Relaxed crystal structures

Sr5Cu2O8 (I4/mmm), relaxed in r2SCAN+U:
{"group": "I4/mmm", "cell": {"a": 8.073, "c": 6.514}, "sites": [["Sr", "2a", 0, 0, 0], ["Sr", "8h", 0.2761, 0.2761, 0], ["Cu", "4d", 0, 0.5, 0.25], ["O", "16n", 0, 0.2682, 0.2345]]}

Sr40YCu15O64 (I-4m2), relaxed in r2SCAN+U:
{"group": "I-4m2", "cell": {"a": 16.251, "c": 13.004}, "sites": [["Y", "2a", 0, 0, 0], ["Cu", "2b", 0, 0, 0.5], ["Cu", "4e", 0, 0, 0.2468], ["Cu", "2c", 0, 0.5, 0.25], ["Cu", "2d", 0, 0.5, 0.75], ["Cu", "4f", 0, 0.5, -0.0002], ["Cu", "8g", 0.2541, 0.2541, 0], ["Cu", "8h", 0.2495, 0.7495, 0.25], ["Sr", "8i", 0.2503, 0, 0.1212], ["Sr", "8i", 0.2491, 0, 0.6214], ["Sr", "16j", 0.1163, 0.1453, 0.1251], ["Sr", "16j", 0.1109, 0.1369, 0.6261], ["Sr", "16j", 0.3883, 0.1386, 0.1254], ["Sr", "16j", 0.3881, 0.136, 0.6251], ["O", "8i", 0.1332, 0, 0.0017], ["O", "8i", 0.1145, 0, 0.2367], ["O", "8i", 0.1148, 0, 0.5076], ["O", "8i", 0.1151, 0, 0.7454], ["O", "8i", 0.3846, 0, 0.007], ["O", "8i", 0.3846, 0, 0.2421], ["O", "8i", 0.3847, 0, 0.5076], ["O", "8i", 0.3847, 0, 0.7424], ["O", "16j", 0.1396, 0.254, 0.992], ["O", "16j", 0.1342, 0.2513, 0.2588], ["O", "16j", 0.1305, 0.247, 0.493], ["O", "16j", 0.1353, 0.2495, 0.7571]]}

Sr39LaCu15CdO64 (P1), relaxed in r2SCAN+U:
{"group": "P1", "cell": {"a": 13.187, "b": 13.194, "c": 13.182, "alpha": 104.03, "beta": 104.1, "gamma": 120.93}, "sites": [["Cd", "1a", -0.0015, -0.002, -0.0015], ["La", "1a", 0.2609, 0.2366, 0.2543], ["Cu", "1a", 0.5008, 0.0003, 0.0003], ["Cu", "1a", -0.0004, 0.4994, -0.0003], ["Cu", "1a", 0.4995, 0.4995, -0.0003], ["Cu", "1a", 0.0002, 0.0005, 0.5008], ["Cu", "1a", 0.5, -0.0005, 0.5002], ["Cu", "1a", 0, 0.5001, 0.5002], ["Cu", "1a", 0.4983, 0.4979, 0.4994], ["Cu", "1a", 0.2476, 0.2473, 0.0012], ["Cu", "1a", 0.7472, 0.254, 0.0005], ["Cu", "1a", 0.2532, 0.7461, 0.0001], ["Cu", "1a", 0.7525, 0.7522, -0.0004], ["Cu", "1a", 0.2548, 0.2544, 0.5069], ["Cu", "1a", 0.7506, 0.2501, 0.5], ["Cu", "1a", 0.2497, 0.75, 0.4999], ["Cu", "1a", 0.7463, 0.7462, 0.4935], ["Sr", "1a", 0.118, 0.3784, 0.249], ["Sr", "1a", 0.6274, 0.3765, 0.2495], ["Sr", "1a", 0.1278, 0.876, 0.2501], ["Sr", "1a", 0.6221, 0.8723, 0.2497], ["Sr", "1a", 0.1288, 0.3778, 0.7508], ["Sr", "1a", 0.6226, 0.3728, 0.7517], ["Sr", "1a", 0.123, 0.8722, 0.749], ["Sr", "1a", 0.6255, 0.8758, 0.7496], ["Sr", "1a", 0.7628, 0.2374, 0.2507], ["Sr", "1a", 0.2633, 0.7365, 0.2496], ["Sr", "1a", 0.7628, 0.7365, 0.2484], ["Sr", "1a", 0.2628, 0.2365, 0.752], ["Sr", "1a", 0.7625, 0.2369, 0.7491], ["Sr", "1a", 0.2639, 0.7369, 0.7508], ["Sr", "1a", 0.7625, 0.7346, 0.7446], ["Sr", "1a", 0.265, 0.0074, 0.0257], ["Sr", "1a", 0.7638, 0.0186, 0.0279], ["Sr", "1a", 0.2628, 0.5115, 0.0262], ["Sr", "1a", 0.7628, 0.515, 0.026], ["Sr", "1a", 0.2634, 0.013, 0.527], ["Sr", "1a", 0.7625, 0.013, 0.5256], ["Sr", "1a", 0.2628, 0.5131, 0.5262], ["Sr", "1a", 0.7639, 0.5122, 0.5255], ["Sr", "1a", 0.4911, 0.2366, 0.4772], ["Sr", "1a", 0.987, 0.2377, 0.475], ["Sr", "1a", 0.4866, 0.7364, 0.4733], ["Sr", "1a", 0.9864, 0.7374, 0.4736], ["Sr", "1a", 0.4861, 0.2365, 0.9742], ["Sr", "1a", 0.9822, 0.2369, 0.9717], ["Sr", "1a", 0.4893, 0.7374, 0.9743], ["Sr", "1a", 0.9894, 0.7325, 0.9711], ["Sr", "1a", 0.4877, 0.013, 0.2506], ["Sr", "1a", 0.9846, 0.0132, 0.2552], ["Sr", "1a", 0.4884, 0.5148, 0.2483], ["Sr", "1a", 0.9847, 0.5153, 0.25], ["Sr", "1a", 0.4873, 0.0134, 0.7507], ["Sr", "1a", 0.982, 0.0095, 0.7453], ["Sr", "1a", 0.4889, 0.5143, 0.7518], ["Sr", "1a", 0.9873, 0.5115, 0.7493], ["O", "1a", 0.0121, 0.1423, 0.1383], ["O", "1a", 0.5086, 0.1237, 0.1159], ["O", "1a", 0.0066, 0.6223, 0.1148], ["O", "1a", 0.5078, 0.6227, 0.1148], ["O", "1a", 0.008, 0.1238, 0.616], ["O", "1a", 0.508, 0.1229, 0.6157], ["O", "1a", 0.0071, 0.6224, 0.6156], ["O", "1a", 0.5065, 0.621, 0.6139], ["O", "1a", 0.007, 0.3918, 0.3846], ["O", "1a", 0.5, 0.3853, 0.3815], ["O", "1a", 0.0082, 0.8935, 0.3848], ["O", "1a", 0.5076, 0.892, 0.3847], ["O", "1a", 0.0079, 0.3922, 0.8842], ["O", "1a", 0.5076, 0.3923, 0.8852], ["O", "1a", 0.0055, 0.8699, 0.8667], ["O", "1a", 0.5082, 0.8923, 0.8851], ["O", "1a", 0.108, 0.4929, 0.1155], ["O", "1a", 0.6059, 0.4911, 0.1153], ["O", "1a", 0.1394, 0.0067, 0.1414], ["O", "1a", 0.6085, 0.9928, 0.1162], ["O", "1a", 0.1079, 0.4922, 0.6154], ["O", "1a", 0.6072, 0.491, 0.6138], ["O", "1a", 0.1083, 0.9928, 0.6157], ["O", "1a", 0.6084, 0.9924, 0.6156], ["O", "1a", 0.3751, 0.4894, 0.3827], ["O", "1a", 0.8768, 0.4928, 0.385], ["O", "1a", 0.3774, 0.9928, 0.3847], ["O", "1a", 0.876, 0.9924, 0.3856], ["O", "1a", 0.3772, 0.492, 0.8847], ["O", "1a", 0.876, 0.4908, 0.8836], ["O", "1a", 0.3777, 0.9927, 0.8846], ["O", "1a", 0.8597, 0.9953, 0.8657], ["O", "1a", 0.2408, 0.3546, 0.1176], ["O", "1a", 0.7403, 0.3621, 0.1171], ["O", "1a", 0.2446, 0.853, 0.1143], ["O", "1a", 0.744, 0.8593, 0.115], ["O", "1a", 0.2445, 0.3608, 0.6203], ["O", "1a", 0.743, 0.3579, 0.6156], ["O", "1a", 0.2424, 0.8578, 0.6153], ["O", "1a", 0.7392, 0.8531, 0.6081], ["O", "1a", 0.2494, 0.1357, 0.3901], ["O", "1a", 0.7427, 0.127, 0.3845], ["O", "1a", 0.2417, 0.6269, 0.3844], ["O", "1a", 0.7384, 0.6216, 0.3786], ["O", "1a", 0.2415, 0.1262, 0.8868], ["O", "1a", 0.7399, 0.1321, 0.8864], ["O", "1a", 0.2453, 0.6234, 0.8837], ["O", "1a", 0.7437, 0.6279, 0.8846], ["O", "1a", 0.3677, 0.2533, 0.1193], ["O", "1a", 0.87, 0.2617, 0.1153], ["O", "1a", 0.3765, 0.7551, 0.1172], ["O", "1a", 0.8775, 0.7625, 0.1154], ["O", "1a", 0.3762, 0.2589, 0.6211], ["O", "1a", 0.8736, 0.2575, 0.6153], ["O", "1a", 0.3725, 0.7569, 0.615], ["O", "1a", 0.8689, 0.7541, 0.6081], ["O", "1a", 0.1479, 0.2603, 0.3901], ["O", "1a", 0.6425, 0.2579, 0.3845], ["O", "1a", 0.142, 0.7582, 0.3847], ["O", "1a", 0.6382, 0.755, 0.3788], ["O", "1a", 0.1419, 0.2565, 0.8862], ["O", "1a", 0.6385, 0.2598, 0.8837], ["O", "1a", 0.1464, 0.7536, 0.8854], ["O", "1a", 0.6444, 0.7589, 0.8844]]}

NaSr39Cu15ThO64 (P1), relaxed in r2SCAN+U:
{"group": "P1", "cell": {"a": 13.183, "b": 13.2, "c": 13.178, "alpha": 103.76, "beta": 104.35, "gamma": 121}, "sites": [["Na", "1a", -0.0085, -0.0115, -0.0016], ["Th", "1a", 0.2506, 0.2333, 0.249], ["Cu", "1a", 0.5015, 0.0006, 0.0002], ["Cu", "1a", -0.0004, 0.499, -0.0005], ["Cu", "1a", 0.4993, 0.4989, -0.0007], ["Cu", "1a", 0.0002, 0.0006, 0.5022], ["Cu", "1a", 0.5, -0.0004, 0.5003], ["Cu", "1a", -0.0003, 0.5001, 0.5005], ["Cu", "1a", 0.4945, 0.4946, 0.4973], ["Cu", "1a", 0.2494, 0.2493, 0.0025], ["Cu", "1a", 0.7481, 0.2548, 0.0012], ["Cu", "1a", 0.2539, 0.746, 0.0004], ["Cu", "1a", 0.7519, 0.7512, -0.0006], ["Cu", "1a", 0.2561, 0.2558, 0.5077], ["Cu", "1a", 0.7505, 0.2501, 0.4999], ["Cu", "1a", 0.2495, 0.7503, 0.4996], ["Cu", "1a", 0.7454, 0.7453, 0.4929], ["Sr", "1a", 0.1147, 0.3842, 0.2492], ["Sr", "1a", 0.626, 0.3744, 0.2491], ["Sr", "1a", 0.1302, 0.8777, 0.248], ["Sr", "1a", 0.6218, 0.8735, 0.251], ["Sr", "1a", 0.1301, 0.3778, 0.7521], ["Sr", "1a", 0.6218, 0.371, 0.7509], ["Sr", "1a", 0.1197, 0.8687, 0.7483], ["Sr", "1a", 0.6284, 0.8771, 0.7498], ["Sr", "1a", 0.7626, 0.2369, 0.25], ["Sr", "1a", 0.2633, 0.7369, 0.2495], ["Sr", "1a", 0.7619, 0.7353, 0.2478], ["Sr", "1a", 0.262, 0.2351, 0.7517], ["Sr", "1a", 0.7636, 0.2367, 0.7498], ["Sr", "1a", 0.2647, 0.7375, 0.7512], ["Sr", "1a", 0.7661, 0.7368, 0.7466], ["Sr", "1a", 0.2612, 0.0067, 0.0237], ["Sr", "1a", 0.7682, 0.0203, 0.0277], ["Sr", "1a", 0.2633, 0.5128, 0.027], ["Sr", "1a", 0.7628, 0.5156, 0.0255], ["Sr", "1a", 0.2628, 0.0122, 0.5266], ["Sr", "1a", 0.7634, 0.0129, 0.5273], ["Sr", "1a", 0.2617, 0.513, 0.5264], ["Sr", "1a", 0.7643, 0.5126, 0.5259], ["Sr", "1a", 0.491, 0.236, 0.4764], ["Sr", "1a", 0.9868, 0.2377, 0.476], ["Sr", "1a", 0.486, 0.7356, 0.4732], ["Sr", "1a", 0.9864, 0.738, 0.474], ["Sr", "1a", 0.4872, 0.2356, 0.9737], ["Sr", "1a", 0.984, 0.2338, 0.972], ["Sr", "1a", 0.4912, 0.7386, 0.975], ["Sr", "1a", 0.9886, 0.731, 0.9672], ["Sr", "1a", 0.4868, 0.0135, 0.2497], ["Sr", "1a", 0.9814, 0.0105, 0.2565], ["Sr", "1a", 0.49, 0.5164, 0.2488], ["Sr", "1a", 0.9832, 0.5179, 0.2506], ["Sr", "1a", 0.4879, 0.0128, 0.7509], ["Sr", "1a", 0.9825, 0.0093, 0.7518], ["Sr", "1a", 0.4897, 0.5145, 0.7519], ["Sr", "1a", 0.9878, 0.5107, 0.7493], ["O", "1a", 0.0294, 0.1533, 0.1486], ["O", "1a", 0.5081, 0.1234, 0.1149], ["O", "1a", 0.006, 0.6217, 0.1138], ["O", "1a", 0.5087, 0.6227, 0.1144], ["O", "1a", 0.0086, 0.1232, 0.6177], ["O", "1a", 0.508, 0.1224, 0.6155], ["O", "1a", 0.0067, 0.6216, 0.6155], ["O", "1a", 0.5044, 0.6184, 0.6111], ["O", "1a", 0.0067, 0.3924, 0.3854], ["O", "1a", 0.4895, 0.3779, 0.377], ["O", "1a", 0.0084, 0.895, 0.3854], ["O", "1a", 0.5076, 0.8924, 0.3854], ["O", "1a", 0.0089, 0.3921, 0.8852], ["O", "1a", 0.5076, 0.3921, 0.8853], ["O", "1a", 0.0057, 0.865, 0.8633], ["O", "1a", 0.5097, 0.8934, 0.8858], ["O", "1a", 0.1091, 0.4944, 0.1163], ["O", "1a", 0.6051, 0.4897, 0.1153], ["O", "1a", 0.1534, 0.0208, 0.1507], ["O", "1a", 0.6104, 0.9938, 0.1164], ["O", "1a", 0.1082, 0.4922, 0.6161], ["O", "1a", 0.6062, 0.49, 0.6117], ["O", "1a", 0.109, 0.9925, 0.6161], ["O", "1a", 0.6085, 0.9922, 0.6158], ["O", "1a", 0.3693, 0.4837, 0.3788], ["O", "1a", 0.8764, 0.4933, 0.3853], ["O", "1a", 0.3772, 0.9931, 0.3843], ["O", "1a", 0.8752, 0.9927, 0.3867], ["O", "1a", 0.3779, 0.4927, 0.8843], ["O", "1a", 0.8755, 0.4896, 0.8826], ["O", "1a", 0.3779, 0.9924, 0.8839], ["O", "1a", 0.8577, 0.9971, 0.8648], ["O", "1a", 0.2426, 0.3551, 0.1196], ["O", "1a", 0.7402, 0.3623, 0.1173], ["O", "1a", 0.2434, 0.8521, 0.1132], ["O", "1a", 0.7451, 0.8598, 0.1145], ["O", "1a", 0.2442, 0.3601, 0.6202], ["O", "1a", 0.7429, 0.3574, 0.6152], ["O", "1a", 0.2425, 0.8573, 0.6145], ["O", "1a", 0.7389, 0.8516, 0.6074], ["O", "1a", 0.2511, 0.1408, 0.3889], ["O", "1a", 0.7425, 0.1274, 0.3847], ["O", "1a", 0.2412, 0.6276, 0.3843], ["O", "1a", 0.736, 0.6196, 0.3779], ["O", "1a", 0.2441, 0.1293, 0.8897], ["O", "1a", 0.7414, 0.1341, 0.8885], ["O", "1a", 0.2466, 0.6238, 0.885], ["O", "1a", 0.7427, 0.6269, 0.8849], ["O", "1a", 0.3638, 0.2518, 0.1235], ["O", "1a", 0.8713, 0.2625, 0.1165], ["O", "1a", 0.3778, 0.7562, 0.1188], ["O", "1a", 0.8803, 0.7651, 0.1158], ["O", "1a", 0.3762, 0.258, 0.621], ["O", "1a", 0.8739, 0.2572, 0.6154], ["O", "1a", 0.3719, 0.7563, 0.6145], ["O", "1a", 0.868, 0.7529, 0.6066], ["O", "1a", 0.1492, 0.2605, 0.3903], ["O", "1a", 0.6422, 0.2584, 0.3841], ["O", "1a", 0.1414, 0.7592, 0.3842], ["O", "1a", 0.6368, 0.7544, 0.3781], ["O", "1a", 0.145, 0.2591, 0.8876], ["O", "1a", 0.6387, 0.2597, 0.8836], ["O", "1a", 0.1471, 0.752, 0.8849], ["O", "1a", 0.6439, 0.7578, 0.8841]]}

Sr39CaLaCu15O64 (P1), relaxed in r2SCAN+U:
{"group": "P1", "cell": {"a": 13.198, "b": 13.205, "c": 13.193, "alpha": 103.46, "beta": 104.61, "gamma": 121}, "sites": [["Ca", "1a", -0.0259, -0.0273, -0.0011], ["La", "1a", 0.2579, 0.2346, 0.2504], ["Cu", "1a", 0.4999, 0.0002, 0.0007], ["Cu", "1a", -0.0007, 0.4975, -0.0007], ["Cu", "1a", 0.5005, 0.5002, -0.0003], ["Cu", "1a", -0.0005, 0.0001, 0.502], ["Cu", "1a", 0.4997, -0.0007, 0.5002], ["Cu", "1a", -0.0003, 0.4997, 0.5003], ["Cu", "1a", 0.4969, 0.4962, 0.498], ["Cu", "1a", 0.25, 0.2494, 0.0009], ["Cu", "1a", 0.7474, 0.2552, 0.0012], ["Cu", "1a", 0.254, 0.7457, -0.0004], ["Cu", "1a", 0.7506, 0.7502, -0.0005], ["Cu", "1a", 0.255, 0.2552, 0.508], ["Cu", "1a", 0.7498, 0.2493, 0.5], ["Cu", "1a", 0.2498, 0.7499, 0.4998], ["Cu", "1a", 0.7464, 0.7456, 0.4921], ["Sr", "1a", 0.1159, 0.3765, 0.2503], ["Sr", "1a", 0.6258, 0.3767, 0.2475], ["Sr", "1a", 0.1293, 0.8789, 0.2483], ["Sr", "1a", 0.6212, 0.8728, 0.2513], ["Sr", "1a", 0.131, 0.3778, 0.7531], ["Sr", "1a", 0.6214, 0.37, 0.75], ["Sr", "1a", 0.1189, 0.8677, 0.7484], ["Sr", "1a", 0.6296, 0.878, 0.7511], ["Sr", "1a", 0.7617, 0.2384, 0.2518], ["Sr", "1a", 0.2622, 0.7357, 0.2491], ["Sr", "1a", 0.7628, 0.7369, 0.2473], ["Sr", "1a", 0.2626, 0.2352, 0.7511], ["Sr", "1a", 0.7631, 0.2359, 0.7495], ["Sr", "1a", 0.2642, 0.7367, 0.7502], ["Sr", "1a", 0.7603, 0.7291, 0.7373], ["Sr", "1a", 0.2632, 0.0082, 0.0245], ["Sr", "1a", 0.7621, 0.0238, 0.0305], ["Sr", "1a", 0.2632, 0.5124, 0.0272], ["Sr", "1a", 0.7627, 0.5156, 0.0254], ["Sr", "1a", 0.2621, 0.0122, 0.5264], ["Sr", "1a", 0.7628, 0.013, 0.5269], ["Sr", "1a", 0.263, 0.5136, 0.527], ["Sr", "1a", 0.7625, 0.5097, 0.523], ["Sr", "1a", 0.4895, 0.2356, 0.4756], ["Sr", "1a", 0.9871, 0.2389, 0.4776], ["Sr", "1a", 0.4864, 0.7356, 0.4738], ["Sr", "1a", 0.9867, 0.7369, 0.4732], ["Sr", "1a", 0.4861, 0.2356, 0.9732], ["Sr", "1a", 0.9846, 0.2355, 0.973], ["Sr", "1a", 0.4909, 0.7379, 0.975], ["Sr", "1a", 0.9911, 0.7266, 0.9673], ["Sr", "1a", 0.4866, 0.0131, 0.2505], ["Sr", "1a", 0.9873, 0.0188, 0.2629], ["Sr", "1a", 0.4885, 0.5155, 0.2492], ["Sr", "1a", 0.985, 0.5159, 0.2507], ["Sr", "1a", 0.4873, 0.0127, 0.7511], ["Sr", "1a", 0.9836, 0.0101, 0.7488], ["Sr", "1a", 0.4899, 0.5146, 0.7525], ["Sr", "1a", 0.9874, 0.509, 0.748], ["O", "1a", 0.0142, 0.1434, 0.1385], ["O", "1a", 0.5078, 0.1232, 0.1149], ["O", "1a", 0.006, 0.6202, 0.1129], ["O", "1a", 0.5093, 0.6234, 0.1141], ["O", "1a", 0.0085, 0.1231, 0.6169], ["O", "1a", 0.5076, 0.1217, 0.6149], ["O", "1a", 0.0063, 0.6207, 0.6147], ["O", "1a", 0.5065, 0.6191, 0.6128], ["O", "1a", 0.0064, 0.392, 0.3857], ["O", "1a", 0.4992, 0.3856, 0.3808], ["O", "1a", 0.0073, 0.8944, 0.3859], ["O", "1a", 0.5073, 0.8924, 0.3856], ["O", "1a", 0.0089, 0.3919, 0.8853], ["O", "1a", 0.5085, 0.3937, 0.8857], ["O", "1a", 0.0044, 0.8681, 0.8662], ["O", "1a", 0.5088, 0.8936, 0.8869], ["O", "1a", 0.1089, 0.4927, 0.1164], ["O", "1a", 0.6083, 0.4929, 0.1156], ["O", "1a", 0.1445, 0.0111, 0.142], ["O", "1a", 0.6085, 0.9937, 0.1181], ["O", "1a", 0.1084, 0.4921, 0.6162], ["O", "1a", 0.6066, 0.4883, 0.6124], ["O", "1a", 0.1087, 0.9923, 0.6163], ["O", "1a", 0.609, 0.9924, 0.6163], ["O", "1a", 0.3744, 0.4898, 0.382], ["O", "1a", 0.8761, 0.4925, 0.3844], ["O", "1a", 0.3767, 0.9928, 0.384], ["O", "1a", 0.8748, 0.9932, 0.387], ["O", "1a", 0.3784, 0.4935, 0.8843], ["O", "1a", 0.8749, 0.4879, 0.8816], ["O", "1a", 0.3771, 0.9924, 0.8839], ["O", "1a", 0.8619, 0.998, 0.8653], ["O", "1a", 0.2423, 0.3548, 0.1163], ["O", "1a", 0.7397, 0.3623, 0.1163], ["O", "1a", 0.2434, 0.851, 0.1118], ["O", "1a", 0.7465, 0.8607, 0.114], ["O", "1a", 0.2455, 0.3607, 0.6213], ["O", "1a", 0.7424, 0.3564, 0.6147], ["O", "1a", 0.2421, 0.8564, 0.6144], ["O", "1a", 0.7394, 0.8508, 0.607], ["O", "1a", 0.2474, 0.1362, 0.3912], ["O", "1a", 0.7421, 0.1273, 0.3855], ["O", "1a", 0.2413, 0.6272, 0.3851], ["O", "1a", 0.7379, 0.622, 0.3774], ["O", "1a", 0.242, 0.1273, 0.8875], ["O", "1a", 0.7407, 0.1337, 0.8892], ["O", "1a", 0.2467, 0.6237, 0.8849], ["O", "1a", 0.745, 0.6299, 0.8854], ["O", "1a", 0.3701, 0.2551, 0.1193], ["O", "1a", 0.87, 0.2634, 0.1176], ["O", "1a", 0.3772, 0.7552, 0.1182], ["O", "1a", 0.8813, 0.7663, 0.1149], ["O", "1a", 0.3765, 0.2583, 0.6215], ["O", "1a", 0.8737, 0.2569, 0.616], ["O", "1a", 0.3731, 0.7568, 0.6156], ["O", "1a", 0.8686, 0.7516, 0.6058], ["O", "1a", 0.1474, 0.2621, 0.3925], ["O", "1a", 0.6412, 0.2573, 0.3839], ["O", "1a", 0.1413, 0.7582, 0.3838], ["O", "1a", 0.6374, 0.7549, 0.3781], ["O", "1a", 0.1434, 0.2581, 0.8856], ["O", "1a", 0.6378, 0.2594, 0.883], ["O", "1a", 0.1464, 0.7513, 0.8832], ["O", "1a", 0.6466, 0.7607, 0.8843]]}

Sr39LaCu15HgO64 (P1), relaxed in r2SCAN+U:
{"group": "P1", "cell": {"a": 13.191, "b": 13.197, "c": 13.186, "alpha": 104.18, "beta": 103.93, "gamma": 120.94}, "sites": [["Hg", "1a", 0.0025, 0.0025, -0.0018], ["La", "1a", 0.2638, 0.2367, 0.2563], ["Cu", "1a", 0.5009, 0.0003, 0.0001], ["Cu", "1a", -0.0002, 0.4998, -0.0002], ["Cu", "1a", 0.4998, 0.4998, -0.0001], ["Cu", "1a", 0.0007, 0.0007, 0.5006], ["Cu", "1a", 0.5, -0.0007, 0.5002], ["Cu", "1a", 0.0003, 0.5002, 0.5001], ["Cu", "1a", 0.4989, 0.4985, 0.4998], ["Cu", "1a", 0.2471, 0.2468, 0.0013], ["Cu", "1a", 0.7472, 0.2543, 0.0009], ["Cu", "1a", 0.253, 0.7456, -0.0004], ["Cu", "1a", 0.7528, 0.7526, -0.0003], ["Cu", "1a", 0.2551, 0.2551, 0.5076], ["Cu", "1a", 0.751, 0.2503, 0.5], ["Cu", "1a", 0.2498, 0.75, 0.4999], ["Cu", "1a", 0.7464, 0.7458, 0.4931], ["Sr", "1a", 0.1206, 0.3797, 0.2482], ["Sr", "1a", 0.6295, 0.3775, 0.2504], ["Sr", "1a", 0.1281, 0.8737, 0.2524], ["Sr", "1a", 0.6227, 0.8723, 0.249], ["Sr", "1a", 0.1289, 0.3789, 0.7498], ["Sr", "1a", 0.6234, 0.3743, 0.7525], ["Sr", "1a", 0.1264, 0.8762, 0.7496], ["Sr", "1a", 0.6202, 0.873, 0.747], ["Sr", "1a", 0.7634, 0.2371, 0.2505], ["Sr", "1a", 0.2641, 0.7362, 0.2492], ["Sr", "1a", 0.7631, 0.7363, 0.2488], ["Sr", "1a", 0.2629, 0.2374, 0.7529], ["Sr", "1a", 0.7623, 0.2369, 0.7488], ["Sr", "1a", 0.2634, 0.7368, 0.7505], ["Sr", "1a", 0.7612, 0.7356, 0.745], ["Sr", "1a", 0.2667, 0.0078, 0.0277], ["Sr", "1a", 0.7621, 0.0165, 0.0253], ["Sr", "1a", 0.2627, 0.5105, 0.0254], ["Sr", "1a", 0.763, 0.5148, 0.0266], ["Sr", "1a", 0.2642, 0.0143, 0.5279], ["Sr", "1a", 0.7624, 0.013, 0.5252], ["Sr", "1a", 0.2625, 0.5127, 0.5257], ["Sr", "1a", 0.7647, 0.513, 0.5263], ["Sr", "1a", 0.4919, 0.2367, 0.4778], ["Sr", "1a", 0.9871, 0.2375, 0.4742], ["Sr", "1a", 0.4869, 0.7362, 0.4723], ["Sr", "1a", 0.9866, 0.7373, 0.474], ["Sr", "1a", 0.4861, 0.2374, 0.9751], ["Sr", "1a", 0.9804, 0.2369, 0.9697], ["Sr", "1a", 0.4886, 0.7371, 0.9739], ["Sr", "1a", 0.9898, 0.7335, 0.9734], ["Sr", "1a", 0.488, 0.0131, 0.2507], ["Sr", "1a", 0.9853, 0.0114, 0.2545], ["Sr", "1a", 0.4884, 0.514, 0.2476], ["Sr", "1a", 0.985, 0.5148, 0.2501], ["Sr", "1a", 0.4875, 0.0146, 0.7511], ["Sr", "1a", 0.9805, 0.0099, 0.7436], ["Sr", "1a", 0.4883, 0.5142, 0.7516], ["Sr", "1a", 0.9873, 0.5122, 0.7494], ["O", "1a", 0.0111, 0.1392, 0.1357], ["O", "1a", 0.5092, 0.1238, 0.1162], ["O", "1a", 0.0068, 0.6225, 0.1154], ["O", "1a", 0.5077, 0.6228, 0.115], ["O", "1a", 0.0079, 0.124, 0.6155], ["O", "1a", 0.5082, 0.1233, 0.616], ["O", "1a", 0.0076, 0.6231, 0.6159], ["O", "1a", 0.5064, 0.6213, 0.6141], ["O", "1a", 0.0075, 0.3918, 0.3842], ["O", "1a", 0.501, 0.3856, 0.3823], ["O", "1a", 0.0087, 0.8931, 0.3849], ["O", "1a", 0.5078, 0.8918, 0.3843], ["O", "1a", 0.0076, 0.3925, 0.8837], ["O", "1a", 0.5078, 0.3925, 0.8853], ["O", "1a", 0.006, 0.8725, 0.8688], ["O", "1a", 0.5076, 0.8917, 0.8843], ["O", "1a", 0.108, 0.4927, 0.115], ["O", "1a", 0.606, 0.4914, 0.1152], ["O", "1a", 0.15, 0.0093, 0.1506], ["O", "1a", 0.6084, 0.9925, 0.1153], ["O", "1a", 0.1078, 0.4923, 0.6151], ["O", "1a", 0.6077, 0.492, 0.6143], ["O", "1a", 0.1086, 0.9933, 0.6159], ["O", "1a", 0.6079, 0.9922, 0.6152], ["O", "1a", 0.376, 0.4897, 0.3829], ["O", "1a", 0.8773, 0.4928, 0.3853], ["O", "1a", 0.3778, 0.9927, 0.3851], ["O", "1a", 0.8768, 0.9923, 0.3853], ["O", "1a", 0.3774, 0.4921, 0.885], ["O", "1a", 0.8767, 0.4918, 0.8844], ["O", "1a", 0.378, 0.9931, 0.885], ["O", "1a", 0.8531, 0.9962, 0.8579], ["O", "1a", 0.2405, 0.3545, 0.118], ["O", "1a", 0.7412, 0.363, 0.1184], ["O", "1a", 0.2453, 0.8522, 0.1143], ["O", "1a", 0.7443, 0.8598, 0.1154], ["O", "1a", 0.2442, 0.3621, 0.6206], ["O", "1a", 0.7433, 0.3583, 0.6159], ["O", "1a", 0.2428, 0.8585, 0.6157], ["O", "1a", 0.7385, 0.8524, 0.6065], ["O", "1a", 0.2509, 0.1369, 0.3924], ["O", "1a", 0.743, 0.1268, 0.3842], ["O", "1a", 0.2421, 0.6267, 0.3839], ["O", "1a", 0.7392, 0.6211, 0.3784], ["O", "1a", 0.2415, 0.1257, 0.8866], ["O", "1a", 0.739, 0.1327, 0.8862], ["O", "1a", 0.2448, 0.623, 0.8825], ["O", "1a", 0.7443, 0.6283, 0.8844], ["O", "1a", 0.3682, 0.2537, 0.1192], ["O", "1a", 0.8704, 0.261, 0.1148], ["O", "1a", 0.3764, 0.7545, 0.1162], ["O", "1a", 0.8777, 0.7626, 0.1153], ["O", "1a", 0.3765, 0.2602, 0.6221], ["O", "1a", 0.8736, 0.2576, 0.615], ["O", "1a", 0.372, 0.7567, 0.6146], ["O", "1a", 0.8694, 0.7549, 0.6091], ["O", "1a", 0.1478, 0.2597, 0.3889], ["O", "1a", 0.643, 0.258, 0.3848], ["O", "1a", 0.1423, 0.758, 0.3851], ["O", "1a", 0.6388, 0.7545, 0.3782], ["O", "1a", 0.142, 0.2563, 0.8865], ["O", "1a", 0.6389, 0.2608, 0.8847], ["O", "1a", 0.1459, 0.7544, 0.8857], ["O", "1a", 0.6447, 0.7592, 0.8846]]}
